Relaxed surfaces of Ti8CN3 (Cmmm)

Miller indices refer to the conventional cell with roughly a = 7.0 Å, b = 7.0 Å, c = 6.1 Å. A slab's termination, or an adsorbate's site, needn't be the most stable one. Unless it was free, the lattice is the bulk crystal's, which may come from another functional.

A (010) slab (3 C, 9 N and 24 Ti atoms), relaxed in RPBE:
36
Lattice="6.1583 0 0 0 7.0795 0 0 0 24.6431" pbc="T T F"
Ti 1.569 0 7.466
Ti 4.589 0 7.466
N 1.542 3.54 8.723
N 4.616 3.54 8.723
C 0 0 8.777
N 3.079 0 8.802
Ti 3.079 2.142 8.793
Ti 0 2.151 8.786
Ti 0 4.929 8.786
Ti 3.079 4.938 8.793
Ti 1.568 0 10.223
Ti 4.591 0 10.223
Ti 1.562 3.54 10.893
Ti 4.596 3.54 10.893
N 1.54 0 12.322
N 4.618 0 12.322
Ti 0 1.429 12.322
Ti 3.079 1.437 12.322
C 0 3.54 12.322
N 3.079 3.54 12.322
Ti 3.079 5.643 12.322
Ti 0 5.651 12.322
Ti 1.562 3.54 13.75
Ti 4.596 3.54 13.75
Ti 1.568 0 14.42
Ti 4.591 0 14.42
N 3.079 0 15.841
Ti 3.079 2.142 15.85
Ti 3.079 4.938 15.85
C 0 0 15.867
Ti 0 2.151 15.857
N 1.542 3.54 15.92
N 4.616 3.54 15.92
Ti 0 4.929 15.857
Ti 1.569 0 17.177
Ti 4.589 0 17.177

A (010) slab with N added as an adsorbate (3 C, 10 N and 24 Ti atoms), relaxed in RPBE with the first 24 atoms held:
37
Lattice="6.1583 0 0 0 7.0795 0 0 0 24.6431" pbc="T T F"
Ti 1.569 0 6.216
Ti 4.589 0 6.216
C 0 0 7.527
Ti 3.079 2.142 7.543
Ti 0 2.151 7.536
N 1.542 3.54 7.473
N 4.616 3.54 7.473
Ti 0 4.929 7.536
Ti 3.079 4.938 7.543
N 3.079 0 7.552
Ti 1.568 0 8.973
Ti 4.591 0 8.973
Ti 1.562 3.54 9.643
Ti 4.596 3.54 9.643
N 1.54 0 11.072
N 4.618 0 11.072
Ti 0 1.429 11.072
Ti 3.079 1.437 11.072
C 0 3.54 11.072
N 3.079 3.54 11.072
Ti 3.079 5.643 11.072
Ti 0 5.651 11.072
Ti 1.562 3.54 12.5
Ti 4.596 3.54 12.5
Ti 1.538 0.01 13.172
Ti 4.62 0.01 13.172
Ti 0 2.133 14.512
N 3.079 7.007 14.484
Ti 0 4.915 14.585
Ti 3.079 4.916 14.573
N 1.54 3.543 14.683
N 4.619 3.543 14.683
C 0 7.069 14.684
Ti 3.079 2.133 14.763
Ti 1.68 0.084 16.006
Ti 4.478 0.084 16.006
N 3.079 1.238 16.628
